Relaxed structures: P-3m1 BaMg2Bi2(0001) on R-3c Ga2O3(0001)

1 cell of BaMg2Bi2(0001) on 1 of Ga2O3(0001), with [1-210] along [1-210]; the film is strained by +2.6% and +2.6% in the plane and −1.7% along its normal. The learned potential PET-MAD placed the film on the substrate, for up to three pairs of terminations. DFT then relaxed up to 6 Å on each side of the interface, with the rest of the substrate held and the rest of the film rigid, and the same atoms of each slab alone.

The interface (3 Ba, 6 Bi, 16 Ga, 6 Mg and 24 O atoms), relaxed in r2SCAN+rVV10:
55
Lattice="4.9855 0 0 -2.4927 4.3175 0 0 0 53.76" pbc="T T F"
Ga 0 2.878 6.944
O 1.554 0.06 7.079
O 4.155 1.317 7.079
O 1.766 2.94 7.078
Ga 2.492 1.438 7.967
Ga 4.985 0 8.321
O 3.268 0.106 9.318
O 0.952 1.434 9.319
O 3.258 2.776 9.317
Ga -0.001 2.879 10.174
Ga 2.493 1.44 10.737
O -0.756 1.568 11.568
O 1.513 2.878 11.568
O -0.756 4.188 11.568
Ga 0 0 12.392
Ga 0 2.878 12.981
O 3.473 0 13.805
O 0.756 1.31 13.805
O -1.736 3.008 13.805
Ga 2.493 1.439 14.629
Ga 0 0 15.218
O 1.736 0.129 16.042
O 4.005 1.439 16.042
O 1.736 2.749 16.042
Ga 0 2.878 16.866
Ga 2.493 1.439 17.454
O 0.755 1.565 18.272
O -1.514 2.879 18.273
O 0.758 4.189 18.273
Ga -2.493 4.317 19.092
Ga 0 2.878 19.682
O 1.523 0 20.51
O -0.761 1.318 20.51
O 1.731 2.999 20.51
Ga 2.493 1.44 21.376
Ga 0 0 21.894
O 3.289 0.154 22.759
O 0.982 1.393 22.757
O 3.208 2.772 22.758
Ga 0 2.878 23.355
Mg 2.492 1.44 24.287
Bi -0.002 2.869 25.933
Ba 2.489 4.311 27.907
Bi 2.489 1.433 30.048
Mg -0.004 2.873 30.95
Mg 2.489 1.434 32.981
Bi -0.004 2.872 33.881
Ba 2.489 4.312 36.02
Bi 2.489 1.433 38.16
Mg -0.004 2.873 39.062
Mg 2.489 1.434 41.094
Bi -0.004 2.872 41.993
Ba 2.487 4.316 44.15
Bi 2.486 1.434 46.394
Mg -0.008 2.871 46.878

The strained slab of P-3m1 BaMg2Bi2(0001) alone (3 Ba, 6 Bi and 6 Mg atoms), relaxed in r2SCAN+rVV10:
15
Lattice="4.9855 0 0 -2.4927 4.3175 0 0 0 35.84" pbc="T T F"
Mg 2.484 1.439 7.028
Bi -0.008 2.878 7.542
Ba 4.975 0 9.812
Bi 2.482 1.439 11.947
Mg -0.01 2.878 12.849
Mg 2.483 1.439 14.881
Bi -0.01 2.878 15.78
Ba 2.483 4.317 17.919
Bi 2.482 1.439 20.059
Mg -0.01 2.878 20.962
Mg 2.483 1.439 22.993
Bi -0.01 2.878 23.892
Ba 4.974 0.004 26.049
Bi 2.481 1.439 28.294
Mg -0.014 2.876 28.777
